Relaxed structures from a DFT study of an adlayer of CH3O on Si-terminated hexagonal MoSi2(10-11)

They can include metastable forms and reference structures, such as a clean host or a free molecule. Learned potentials proposed many of the starting structures, and made any amorphous part.

A slab (C6H18Mo18O6Si42), relaxed in rev-vdW-DF2 with the first 27 atoms held:
90
Lattice="10.3614 0 0 -1.1248 10.3002 0 0 0 25" pbc="T T F"
Si 4.466 0.665 6
Si 9.451 2.389 6.018
Si 7.545 4.098 6
Si 2.169 5.822 6.018
Si 0.262 7.532 6
Si 5.248 9.255 6.018
Si 1.502 1.751 6.596
Si 4.58 5.184 6.596
Si 7.659 8.617 6.596
Si 7.383 1.099 7.139
Mo 5.476 2.832 7.148
Si 0.1 4.532 7.139
Mo 8.555 6.265 7.148
Si 3.179 7.965 7.139
Mo 1.273 9.699 7.148
Mo 9.818 0.487 7.717
Mo 2.536 3.92 7.717
Mo 5.614 7.354 7.717
Si 3.408 1.566 8.296
Mo 8.417 3.292 8.287
Si 6.487 4.999 8.296
Mo 1.134 6.726 8.287
Si -0.796 8.433 8.296
Mo 4.213 10.159 8.287
Si 0.491 2.657 8.839
Si 3.57 6.09 8.839
Si 6.649 9.524 8.839
Si 1.393 0.357 9.379
Si 6.364 2.13 9.432
Si 4.469 3.804 9.37
Si 9.439 5.531 9.423
Si 7.55 7.238 9.369
Si 2.158 8.968 9.413
Si 8.742 1.47 10.042
Si 1.489 4.888 10.022
Si 4.564 8.347 10.063
Mo 2.362 2.539 10.494
Mo 5.437 5.988 10.463
Mo 8.507 9.419 10.504
Si 4.25 0.826 10.575
Si 7.364 4.235 10.629
Si 0.031 7.68 10.647
Mo 6.666 0.21 11.145
Mo 9.818 3.598 11.142
Mo 2.52 7.06 11.121
Mo 5.277 3.093 11.607
Mo 8.327 6.457 11.623
Mo 1.056 9.886 11.65
Si 0.253 1.241 11.744
Si 3.351 4.723 11.779
Si 6.449 8.12 11.767
Si 0.419 5.752 12.235
Si 3.487 9.26 12.21
Si 7.623 2.46 12.455
Si 8.609 0.079 12.656
Si 1.446 3.474 12.809
Si 6.276 5.187 12.799
Si 4.559 6.883 12.803
Si 2.796 1.604 12.875
O 4.331 2.146 13.476
Si 9.315 7.481 13.695
O -0.053 8.891 13.67
O 0.311 6.264 13.998
O 7.723 2.639 14.14
O 7.639 9.976 14.256
H 9.383 3.805 14.633
H 2.111 7.169 14.573
H 1.073 0.305 14.844
H 9.601 2.037 14.846
C 4.507 2.612 14.825
H 6.845 0.172 14.932
C 8.881 2.869 14.931
H 4.092 3.628 14.929
C 1.396 6.418 14.943
C 0.297 9.564 14.904
H 5.585 2.627 15.031
H 1.897 5.446 15.044
H 1.393 9.551 15.01
H 6.173 8.737 15.055
C 6.543 9.771 15.149
H 7.457 5.826 15.219
O 8.703 7.512 15.24
H 3.991 1.927 15.519
H -0.179 9.071 15.76
C 8.109 6.402 15.9
H 0.96 6.73 15.901
H 8.556 2.951 15.981
H 6.912 9.935 16.172
H 8.882 5.724 16.302
H 7.503 6.789 16.734

A slab (C6H18Mo18O6Si42), relaxed in rev-vdW-DF2 with the first 27 atoms held:
90
Lattice="10.3614 0 0 -1.1248 10.3002 0 0 0 25" pbc="T T F"
Si 4.466 0.665 6
Si 9.451 2.389 6.018
Si 7.545 4.098 6
Si 2.169 5.822 6.018
Si 0.262 7.532 6
Si 5.248 9.255 6.018
Si 1.502 1.751 6.596
Si 4.58 5.184 6.596
Si 7.659 8.617 6.596
Si 7.383 1.099 7.139
Mo 5.476 2.832 7.148
Si 0.1 4.532 7.139
Mo 8.555 6.265 7.148
Si 3.179 7.965 7.139
Mo 1.273 9.699 7.148
Mo 9.818 0.487 7.717
Mo 2.536 3.92 7.717
Mo 5.614 7.354 7.717
Si 3.408 1.566 8.296
Mo 8.417 3.292 8.287
Si 6.487 4.999 8.296
Mo 1.134 6.726 8.287
Si -0.796 8.433 8.296
Mo 4.213 10.159 8.287
Si 0.491 2.657 8.839
Si 3.57 6.09 8.839
Si 6.649 9.524 8.839
Si 1.393 0.357 9.379
Si 6.364 2.13 9.432
Si 4.469 3.803 9.37
Si 9.439 5.531 9.423
Si 7.55 7.238 9.369
Si 2.158 8.968 9.413
Si 8.742 1.47 10.042
Si 1.489 4.888 10.022
Si 4.564 8.347 10.063
Mo 2.362 2.539 10.494
Mo 5.437 5.988 10.463
Mo 8.507 9.419 10.504
Si 4.25 0.826 10.575
Si 7.365 4.234 10.63
Si 0.031 7.68 10.647
Mo 6.666 0.21 11.145
Mo 9.818 3.598 11.142
Mo 2.52 7.06 11.121
Mo 5.277 3.092 11.607
Mo 8.327 6.457 11.623
Mo 1.056 9.886 11.649
Si 0.253 1.241 11.744
Si 3.351 4.723 11.779
Si 6.449 8.119 11.767
Si 0.419 5.752 12.235
Si 3.487 9.26 12.21
Si 7.623 2.46 12.455
Si 8.609 0.079 12.656
Si 1.446 3.474 12.809
Si 6.275 5.186 12.8
Si 4.56 6.884 12.803
Si 2.795 1.604 12.876
O 4.331 2.146 13.476
Si 9.316 7.481 13.695
O -0.053 8.891 13.67
O 0.311 6.264 13.998
O 7.725 2.639 14.14
O 7.639 9.976 14.256
H 9.387 3.802 14.632
H 2.111 7.17 14.572
H 1.071 0.305 14.843
H 9.601 2.033 14.845
C 4.508 2.611 14.825
H 6.842 0.17 14.927
C 8.883 2.867 14.93
H 4.09 3.627 14.93
C 1.398 6.419 14.942
C 0.297 9.565 14.903
H 5.586 2.629 15.028
H 1.899 5.447 15.043
H 1.393 9.553 15.009
H 6.174 8.736 15.056
C 6.541 9.771 15.148
H 7.46 5.823 15.222
O 8.703 7.511 15.24
H 3.995 1.925 15.519
H -0.178 9.072 15.76
C 8.116 6.398 15.901
H 0.962 6.731 15.9
H 8.559 2.95 15.981
H 6.908 9.939 16.171
H 8.892 5.719 16.296
H 7.515 6.781 16.739

A slab (C6H18Mo18O6Si42), relaxed in rev-vdW-DF2 with the first 27 atoms held:
90
Lattice="10.3614 0 0 -1.1248 10.3002 0 0 0 25" pbc="T T F"
Si 4.466 0.665 6
Si 9.451 2.389 6.018
Si 7.545 4.098 6
Si 2.169 5.822 6.018
Si 0.262 7.532 6
Si 5.248 9.255 6.018
Si 1.502 1.751 6.596
Si 4.58 5.184 6.596
Si 7.659 8.617 6.596
Si 7.383 1.099 7.139
Mo 5.476 2.832 7.148
Si 0.1 4.532 7.139
Mo 8.555 6.265 7.148
Si 3.179 7.965 7.139
Mo 1.273 9.699 7.148
Mo 9.818 0.487 7.717
Mo 2.536 3.92 7.717
Mo 5.614 7.354 7.717
Si 3.408 1.566 8.296
Mo 8.417 3.292 8.287
Si 6.487 4.999 8.296
Mo 1.134 6.726 8.287
Si -0.796 8.433 8.296
Mo 4.213 10.159 8.287
Si 0.491 2.657 8.839
Si 3.57 6.09 8.839
Si 6.649 9.524 8.839
Si 1.392 0.355 9.378
Si 6.352 2.099 9.412
Si 4.468 3.804 9.391
Si 9.46 5.537 9.412
Si 7.549 7.243 9.366
Si 2.162 8.964 9.403
Si 8.746 1.464 10.035
Si 1.491 4.876 10.005
Si 4.558 8.331 10.053
Mo 2.375 2.536 10.505
Si 7.391 4.228 10.47
Mo 5.417 5.968 10.547
Mo 8.504 9.431 10.518
Si 4.253 0.802 10.57
Si 0.034 7.69 10.625
Mo 6.667 0.2 11.127
Mo 2.496 7.056 11.1
Mo 9.813 3.597 11.184
Mo 8.353 6.455 11.614
Mo 1.071 9.871 11.648
Si 0.275 1.228 11.73
Mo 5.32 3.064 11.655
Si 3.324 4.704 11.75
Si 6.455 8.115 11.769
Si 7.691 2.356 12.231
Si 0.441 5.766 12.221
Si 3.482 9.227 12.23
Si 8.621 0.131 12.716
Si 6.666 4.947 12.662
Si 4.457 7.006 12.743
Si 1.431 3.463 12.839
Si 2.77 1.588 12.867
O 4.288 2.195 13.474
Si 9.329 7.504 13.664
O -0.014 8.893 13.656
O 0.277 6.257 13.978
O 7.702 9.957 14.292
O 4.689 6.594 14.356
H 5.268 0.69 14.535
H 3.78 4.709 14.567
C 4.892 1.716 14.678
H 2.119 6.97 14.663
H 1.144 0.286 14.858
H 5.733 2.381 14.921
H 5.845 9.2 14.899
C 0.354 9.54 14.898
C 1.288 6.335 15.004
H 1.45 9.504 14.997
C 4.42 5.418 15.116
H 1.639 5.315 15.203
O 8.738 7.51 15.222
H 6.988 6.394 15.339
C 6.687 9.805 15.279
H 5.367 4.907 15.361
H 4.15 1.736 15.495
H 7.441 0.492 15.601
H 8.498 5.456 15.589
H -0.125 9.041 15.749
C 8.001 6.426 15.771
H 0.816 6.756 15.901
H 3.928 5.714 16.057
H 7.139 9.287 16.136
H 7.925 6.591 16.857

A slab (C6H18Mo18O6Si42), relaxed in rev-vdW-DF2 with the first 27 atoms held:
90
Lattice="10.3614 0 0 -1.1248 10.3002 0 0 0 25" pbc="T T F"
Si 4.466 0.665 6
Si 9.451 2.389 6.018
Si 7.545 4.098 6
Si 2.169 5.822 6.018
Si 0.262 7.532 6
Si 5.248 9.255 6.018
Si 1.502 1.751 6.596
Si 4.58 5.184 6.596
Si 7.659 8.617 6.596
Si 7.383 1.099 7.139
Mo 5.476 2.832 7.148
Si 0.1 4.532 7.139
Mo 8.555 6.265 7.148
Si 3.179 7.965 7.139
Mo 1.273 9.699 7.148
Mo 9.818 0.487 7.717
Mo 2.536 3.92 7.717
Mo 5.614 7.354 7.717
Si 3.408 1.566 8.296
Mo 8.417 3.292 8.287
Si 6.487 4.999 8.296
Mo 1.134 6.726 8.287
Si -0.796 8.433 8.296
Mo 4.213 10.159 8.287
Si 0.491 2.657 8.839
Si 3.57 6.09 8.839
Si 6.649 9.524 8.839
Si 1.393 0.357 9.379
Si 6.364 2.13 9.432
Si 4.469 3.804 9.37
Si 9.439 5.532 9.423
Si 7.55 7.238 9.369
Si 2.158 8.968 9.413
Si 8.742 1.47 10.042
Si 1.489 4.888 10.022
Si 4.564 8.347 10.063
Mo 2.362 2.539 10.494
Mo 5.437 5.988 10.463
Mo 8.507 9.42 10.504
Si 4.25 0.826 10.575
Si 7.365 4.235 10.63
Si 0.031 7.68 10.647
Mo 6.666 0.211 11.145
Mo 9.818 3.598 11.142
Mo 2.519 7.061 11.121
Mo 5.277 3.093 11.606
Mo 8.327 6.457 11.624
Mo 1.056 9.886 11.649
Si 0.254 1.241 11.744
Si 3.351 4.723 11.779
Si 6.449 8.12 11.767
Si 0.419 5.752 12.235
Si 3.487 9.26 12.21
Si 7.623 2.461 12.454
Si 8.609 0.08 12.655
Si 1.446 3.474 12.809
Si 6.275 5.187 12.799
Si 4.56 6.884 12.804
Si 2.796 1.604 12.875
O 4.331 2.147 13.475
Si 9.315 7.481 13.696
O -0.052 8.891 13.67
O 0.31 6.264 13.998
O 7.724 2.642 14.139
O 7.64 9.982 14.256
H 9.384 3.81 14.629
H 2.107 7.172 14.577
H 1.07 0.304 14.844
H 9.601 2.041 14.846
C 4.508 2.613 14.824
H 6.847 0.184 14.93
C 8.882 2.874 14.93
H 4.092 3.629 14.928
C 1.395 6.418 14.944
C 0.298 9.564 14.903
H 5.587 2.629 15.028
H 1.899 5.446 15.041
H 1.395 9.555 15.007
H 6.17 8.748 15.057
C 6.543 9.781 15.15
H 7.428 5.851 15.227
O 8.703 7.514 15.241
H 3.994 1.928 15.519
H -0.175 9.071 15.761
C 8.101 6.41 15.902
H 0.958 6.724 15.903
H 8.557 2.958 15.98
H 6.913 9.946 16.172
H 8.867 5.716 16.287
H 7.515 6.801 16.748

A slab (C7H21Mo18O7Si42), relaxed in rev-vdW-DF2 with the first 27 atoms held:
95
Lattice="10.3614 0 0 -1.1248 10.3002 0 0 0 25" pbc="T T F"
Si 4.466 0.665 6
Si 9.451 2.389 6.018
Si 7.545 4.098 6
Si 2.169 5.822 6.018
Si 0.262 7.532 6
Si 5.248 9.255 6.018
Si 1.502 1.751 6.596
Si 4.58 5.184 6.596
Si 7.659 8.617 6.596
Si 7.383 1.099 7.139
Mo 5.476 2.832 7.148
Si 0.1 4.532 7.139
Mo 8.555 6.265 7.148
Si 3.179 7.965 7.139
Mo 1.273 9.699 7.148
Mo 9.818 0.487 7.717
Mo 2.536 3.92 7.717
Mo 5.614 7.354 7.717
Si 3.408 1.566 8.296
Mo 8.417 3.292 8.287
Si 6.487 4.999 8.296
Mo 1.134 6.726 8.287
Si -0.796 8.433 8.296
Mo 4.213 10.159 8.287
Si 0.491 2.657 8.839
Si 3.57 6.09 8.839
Si 6.649 9.524 8.839
Si 1.393 0.354 9.384
Si 6.368 2.13 9.425
Si 4.471 3.8 9.372
Si 9.442 5.532 9.414
Si 7.549 7.238 9.367
Si 2.16 8.959 9.411
Si 8.742 1.461 10.028
Si 1.496 4.886 10.018
Si 4.568 8.342 10.056
Si 4.27 0.805 10.545
Mo 5.445 5.989 10.465
Mo 8.502 9.415 10.503
Mo 2.372 2.517 10.553
Si 7.357 4.242 10.613
Si 0.034 7.688 10.631
Mo 6.672 0.21 11.149
Mo 9.796 3.605 11.118
Mo 2.523 7.056 11.123
Mo 5.301 3.08 11.608
Mo 8.332 6.459 11.625
Si 0.224 1.215 11.719
Mo 1.053 9.863 11.662
Si 3.44 4.756 11.806
Si 6.45 8.12 11.771
Si 0.397 5.802 12.235
Si 3.487 9.235 12.194
Si 7.661 2.471 12.427
Si 1.428 3.61 12.613
Si 8.6 0.069 12.668
Si 2.917 1.531 12.823
Si 6.275 5.173 12.803
Si 4.585 6.902 12.826
O 4.348 2.158 13.509
Si 9.297 7.489 13.697
O -0.063 8.896 13.674
O 1.807 2.498 14.03
O 0.334 6.306 14.009
O 7.794 2.67 14.117
H 5.687 0.774 14.282
O 7.708 9.962 14.262
H 9.488 3.816 14.52
H 1.971 7.511 14.507
C 5.015 1.567 14.636
H 0.907 0.316 14.822
H 9.664 2.051 14.811
H 2.173 5.758 14.788
C 8.967 2.906 14.87
C 1.469 6.597 14.855
H 5.874 9.192 14.913
C 0.227 9.615 14.893
H 1.321 9.695 14.994
H 5.602 2.353 15.128
H 7.52 5.769 15.202
H 4.275 1.137 15.331
C 2.148 3.002 15.337
H 3.1 3.552 15.3
O 8.704 7.498 15.254
C 6.723 9.796 15.277
H 7.487 0.482 15.614
H 1.337 3.665 15.669
H -0.196 9.094 15.761
H 8.668 3.049 15.923
C 8.144 6.362 15.896
H 1.099 6.718 15.883
H 2.228 2.147 16.024
H 7.201 9.268 16.113
H 8.938 5.71 16.3
H 7.514 6.715 16.727

A slab (C7H21Mo18O7Si42), relaxed in rev-vdW-DF2 with the first 27 atoms held:
95
Lattice="10.3614 0 0 -1.1248 10.3002 0 0 0 25" pbc="T T F"
Si 4.466 0.665 6
Si 9.451 2.389 6.018
Si 7.545 4.098 6
Si 2.169 5.822 6.018
Si 0.262 7.532 6
Si 5.248 9.255 6.018
Si 1.502 1.751 6.596
Si 4.58 5.184 6.596
Si 7.659 8.617 6.596
Si 7.383 1.099 7.139
Mo 5.476 2.832 7.148
Si 0.1 4.532 7.139
Mo 8.555 6.265 7.148
Si 3.179 7.965 7.139
Mo 1.273 9.699 7.148
Mo 9.818 0.487 7.717
Mo 2.536 3.92 7.717
Mo 5.614 7.354 7.717
Si 3.408 1.566 8.296
Mo 8.417 3.292 8.287
Si 6.487 4.999 8.296
Mo 1.134 6.726 8.287
Si -0.796 8.433 8.296
Mo 4.213 10.159 8.287
Si 0.491 2.657 8.839
Si 3.57 6.09 8.839
Si 6.649 9.524 8.839
Si 1.393 0.354 9.385
Si 6.369 2.13 9.425
Si 4.471 3.8 9.372
Si 9.442 5.532 9.414
Si 7.549 7.238 9.367
Si 2.16 8.959 9.41
Si 8.742 1.461 10.028
Si 1.496 4.886 10.018
Si 4.568 8.342 10.056
Si 4.27 0.805 10.545
Mo 5.445 5.989 10.465
Mo 8.502 9.415 10.503
Mo 2.372 2.517 10.553
Si 7.357 4.242 10.613
Si 0.034 7.688 10.631
Mo 6.672 0.21 11.148
Mo 9.796 3.605 11.118
Mo 2.523 7.056 11.123
Mo 5.301 3.08 11.608
Mo 8.332 6.458 11.625
Si 0.224 1.214 11.72
Mo 1.053 9.863 11.662
Si 3.441 4.756 11.806
Si 6.45 8.119 11.771
Si 0.397 5.803 12.235
Si 3.487 9.235 12.193
Si 7.661 2.469 12.427
Si 1.428 3.61 12.613
Si 8.6 0.067 12.667
Si 2.916 1.531 12.823
Si 6.275 5.173 12.804
Si 4.585 6.901 12.826
O 4.348 2.157 13.509
Si 9.298 7.489 13.697
O -0.063 8.896 13.675
O 1.807 2.498 14.03
O 0.336 6.308 14.008
O 7.793 2.665 14.117
H 5.688 0.776 14.283
O 7.704 9.959 14.262
H 9.495 3.8 14.518
H 1.972 7.514 14.507
C 5.014 1.567 14.637
H 0.905 0.316 14.823
H 9.656 2.036 14.821
H 2.178 5.761 14.781
C 8.966 2.896 14.873
C 1.472 6.598 14.853
H 5.862 9.191 14.893
C 0.225 9.615 14.895
H 1.319 9.695 14.998
H 5.599 2.354 15.13
H 7.542 5.751 15.208
H 4.274 1.135 15.331
C 2.147 3.001 15.338
H 3.099 3.551 15.302
O 8.704 7.495 15.254
C 6.713 9.784 15.27
H 7.482 0.466 15.619
H 1.336 3.664 15.67
H -0.2 9.094 15.762
H 8.664 3.049 15.923
C 8.163 6.351 15.898
H 1.104 6.715 15.883
H 2.225 2.145 16.024
H 7.184 9.239 16.1
H 8.968 5.708 16.296
H 7.535 6.695 16.734

A slab (C7H21Mo18O7Si42), relaxed in rev-vdW-DF2 with the first 27 atoms held:
95
Lattice="10.3614 0 0 -1.1248 10.3002 0 0 0 25" pbc="T T F"
Si 4.466 0.665 6
Si 9.451 2.389 6.018
Si 7.545 4.098 6
Si 2.169 5.822 6.018
Si 0.262 7.532 6
Si 5.248 9.255 6.018
Si 1.502 1.751 6.596
Si 4.58 5.184 6.596
Si 7.659 8.617 6.596
Si 7.383 1.099 7.139
Mo 5.476 2.832 7.148
Si 0.1 4.532 7.139
Mo 8.555 6.265 7.148
Si 3.179 7.965 7.139
Mo 1.273 9.699 7.148
Mo 9.818 0.487 7.717
Mo 2.536 3.92 7.717
Mo 5.614 7.354 7.717
Si 3.408 1.566 8.296
Mo 8.417 3.292 8.287
Si 6.487 4.999 8.296
Mo 1.134 6.726 8.287
Si -0.796 8.433 8.296
Mo 4.213 10.159 8.287
Si 0.491 2.657 8.839
Si 3.57 6.09 8.839
Si 6.649 9.524 8.839
Si 1.386 0.358 9.383
Si 6.371 2.105 9.415
Si 4.467 3.8 9.369
Si 9.455 5.547 9.418
Si 7.545 7.24 9.384
Si 2.149 8.965 9.414
Si 1.487 4.879 10.008
Si 8.753 1.469 10.057
Si 4.561 8.348 10.059
Si 4.278 0.795 10.501
Mo 2.348 2.521 10.508
Si 7.394 4.21 10.523
Mo 5.429 5.976 10.525
Mo 8.499 9.425 10.509
Si 0.037 7.706 10.644
Mo 9.806 3.609 11.145
Mo 2.502 7.062 11.097
Mo 6.677 0.222 11.165
Mo 5.265 3.051 11.6
Mo 8.35 6.45 11.645
Mo 1.086 9.908 11.648
Si 0.29 1.243 11.738
Si 3.367 4.692 11.767
Si 6.465 8.118 11.791
Si 0.445 5.779 12.234
Si 3.479 9.253 12.251
Si 7.622 2.428 12.461
Si 1.467 3.513 12.65
Si 8.633 0.07 12.665
Si 3.431 1.622 12.745
Si 6.519 4.969 12.685
Si 4.478 7.022 12.687
O -0.035 8.951 13.639
Si 9.35 7.53 13.675
O 2.069 2.571 14.028
O 0.373 6.346 13.992
O 7.804 2.638 14.144
O 4.67 6.238 14.187
O 7.698 10.01 14.275
H 9.503 3.803 14.478
H 2.003 7.559 14.474
H 1.013 0.427 14.708
H 9.701 2.051 14.807
H 2.203 5.814 14.806
C 1.5 6.654 14.843
C 0.261 9.704 14.841
H 5.674 9.897 14.813
C 8.996 2.9 14.863
H 3.399 3.867 15.004
H 1.354 9.732 14.971
C 2.588 3.156 15.236
O 8.745 7.527 15.235
H 7.775 5.668 15.283
H 5.972 7.391 15.335
C 6.67 10.045 15.263
C 4.972 6.938 15.391
H 4.233 7.737 15.584
H -0.222 9.242 15.711
H 7.804 0.718 15.776
H 1.769 3.66 15.772
H 2.986 2.336 15.853
H 8.72 3.068 15.917
C 8.412 6.319 15.909
H 1.12 6.808 15.863
H 6.883 9.243 15.985
H 9.317 5.75 16.183
H 4.946 6.213 16.22
H 7.867 6.582 16.828

A slab (C7H21Mo18O7Si42), relaxed in rev-vdW-DF2 with the first 27 atoms held:
95
Lattice="10.3614 0 0 -1.1248 10.3002 0 0 0 25" pbc="T T F"
Si 4.466 0.665 6
Si 9.451 2.389 6.018
Si 7.545 4.098 6
Si 2.169 5.822 6.018
Si 0.262 7.532 6
Si 5.248 9.255 6.018
Si 1.502 1.751 6.596
Si 4.58 5.184 6.596
Si 7.659 8.617 6.596
Si 7.383 1.099 7.139
Mo 5.476 2.832 7.148
Si 0.1 4.532 7.139
Mo 8.555 6.265 7.148
Si 3.179 7.965 7.139
Mo 1.273 9.699 7.148
Mo 9.818 0.487 7.717
Mo 2.536 3.92 7.717
Mo 5.614 7.354 7.717
Si 3.408 1.566 8.296
Mo 8.417 3.292 8.287
Si 6.487 4.999 8.296
Mo 1.134 6.726 8.287
Si -0.796 8.433 8.296
Mo 4.213 10.159 8.287
Si 0.491 2.657 8.839
Si 3.57 6.09 8.839
Si 6.649 9.524 8.839
Si 1.387 0.354 9.382
Si 6.368 2.089 9.391
Si 4.464 3.797 9.364
Si 9.456 5.567 9.421
Si 7.546 7.234 9.371
Si 2.152 8.962 9.43
Si 8.761 1.467 10.043
Si 1.478 4.894 10.034
Si 4.548 8.329 10.045
Si 4.286 0.762 10.522
Si 7.353 4.253 10.524
Mo 5.453 5.949 10.548
Mo 8.529 9.41 10.492
Mo 2.326 2.501 10.567
Si 0.075 7.687 10.616
Mo 6.72 0.199 11.133
Mo 9.745 3.646 11.134
Mo 2.518 7.043 11.122
Mo 5.237 2.988 11.588
Mo 8.345 6.501 11.613
Mo 1.11 9.95 11.637
Si 0.265 1.268 11.74
Si 3.26 4.619 11.799
Si 6.407 8.159 11.817
Si 7.666 2.419 12.171
Si 0.361 5.945 12.431
Si 3.455 9.337 12.472
Si 4.464 7.023 12.617
Si 1.239 3.564 12.731
Si 8.713 0.119 12.828
Si 3.572 1.54 12.866
Si 5.893 4.895 12.877
Si 8.898 8.5 12.899
O 7.374 5.514 13.47
O 0.092 9.042 13.455
O 4.841 5.931 14.039
O 0.467 6.17 14.11
O 3.661 9.266 14.18
H 8.865 4.339 14.297
O 1.301 3.291 14.357
O 3.409 1.582 14.534
H 5.986 0.632 14.597
C 8.049 4.993 14.626
H 2.183 7.251 14.605
H 9.883 2.277 14.792
H 2.327 5.467 14.76
H 5.648 9.345 14.814
C 0.296 9.381 14.838
C 1.648 6.327 14.882
C 4.694 9.893 14.924
H 4.919 2.96 14.971
H 1.371 9.532 14.995
H 0.878 0.008 15.074
H 7.345 4.416 15.248
H 8.466 5.839 15.191
C 0.376 2.768 15.289
H 6.144 6.966 15.315
C 4.016 2.505 15.422
C 5.185 6.428 15.353
H -0.077 8.557 15.467
H 3.305 3.31 15.672
H 4.385 7.108 15.673
H 0.898 2.028 15.917
H 0.006 3.584 15.933
H 1.346 6.39 15.942
H 5.25 5.568 16.033
H 4.397 9.893 15.986
H 4.301 1.968 16.341

A slab (C9H27Mo18O9Si42), relaxed in rev-vdW-DF2 with the first 27 atoms held:
105
Lattice="10.3614 0 0 -1.1248 10.3002 0 0 0 25" pbc="T T F"
Si 4.466 0.665 6
Si 9.451 2.389 6.018
Si 7.545 4.098 6
Si 2.169 5.822 6.018
Si 0.262 7.532 6
Si 5.248 9.255 6.018
Si 1.502 1.751 6.596
Si 4.58 5.184 6.596
Si 7.659 8.617 6.596
Si 7.383 1.099 7.139
Mo 5.476 2.832 7.148
Si 0.1 4.532 7.139
Mo 8.555 6.265 7.148
Si 3.179 7.965 7.139
Mo 1.273 9.699 7.148
Mo 9.818 0.487 7.717
Mo 2.536 3.92 7.717
Mo 5.614 7.354 7.717
Si 3.408 1.566 8.296
Mo 8.417 3.292 8.287
Si 6.487 4.999 8.296
Mo 1.134 6.726 8.287
Si -0.796 8.433 8.296
Mo 4.213 10.159 8.287
Si 0.491 2.657 8.839
Si 3.57 6.09 8.839
Si 6.649 9.524 8.839
Si 1.4 0.354 9.383
Si 6.367 2.092 9.399
Si 4.475 3.801 9.357
Si 9.442 5.549 9.395
Si 7.547 7.244 9.375
Si 2.172 8.967 9.428
Si 8.765 1.446 10.012
Si 1.484 4.895 10.017
Si 4.558 8.331 10.047
Si 4.301 0.779 10.545
Mo 5.421 5.98 10.475
Mo 2.329 2.521 10.569
Si 7.307 4.272 10.563
Si 0.067 7.721 10.553
Mo 8.521 9.392 10.629
Mo 6.733 0.182 11.129
Mo 9.752 3.626 11.097
Mo 2.49 7.046 11.153
Mo 5.243 3.016 11.621
Mo 8.324 6.42 11.594
Mo 1.137 9.921 11.631
Si 0.362 1.3 11.717
Si 3.351 4.651 11.74
Si 6.397 8.091 11.796
Si 7.646 2.405 12.116
Si 0.341 5.861 12.118
Si 3.515 9.305 12.452
Si 4.523 6.873 12.618
Si 1.29 3.708 12.741
Si 8.747 0.313 12.759
Si 3.537 1.558 12.855
Si 8.962 8.234 13.093
O 0.159 8.866 13.513
Si 5.976 4.354 13.61
O 7.455 5.284 13.559
H 1.738 7.604 14.007
O 4.887 5.852 14.056
O 3.654 9.451 14.156
O 8.961 0.326 14.417
O 1.072 3.569 14.395
H 9.262 5.757 14.437
H 6.231 0.602 14.501
O 3.233 1.841 14.478
C 0.927 8.15 14.509
H 8.772 4.064 14.647
C 8.413 5.099 14.635
O 8.24 7.988 14.585
H 5.674 9.219 14.66
H 1.547 0.64 14.797
C 4.818 9.892 14.835
H 7.943 2.057 15.013
H 1.858 5.428 14.957
H 0.288 7.43 15.041
H 9.732 2.126 15.129
C 8.851 1.476 15.248
O 6.161 3.861 15.188
H 1.356 8.867 15.216
C 2.363 1.135 15.349
C 1.785 4.388 15.319
C 5.042 6.52 15.342
H 6.027 7.006 15.379
H 4.241 7.267 15.427
H 2.803 3.994 15.473
H 5.051 2.146 15.609
H 7.961 5.354 15.603
H 2.945 0.383 15.907
C 8.493 8.469 15.892
H 9.257 9.26 15.915
H 4.593 9.92 15.916
H 1.924 1.845 16.065
C 5.524 2.999 16.107
H 4.955 5.763 16.129
H 8.787 1.129 16.293
H 1.235 4.379 16.274
H 7.562 8.878 16.315
H 8.827 7.624 16.522
H 4.742 3.542 16.67
H 6.281 2.646 16.827
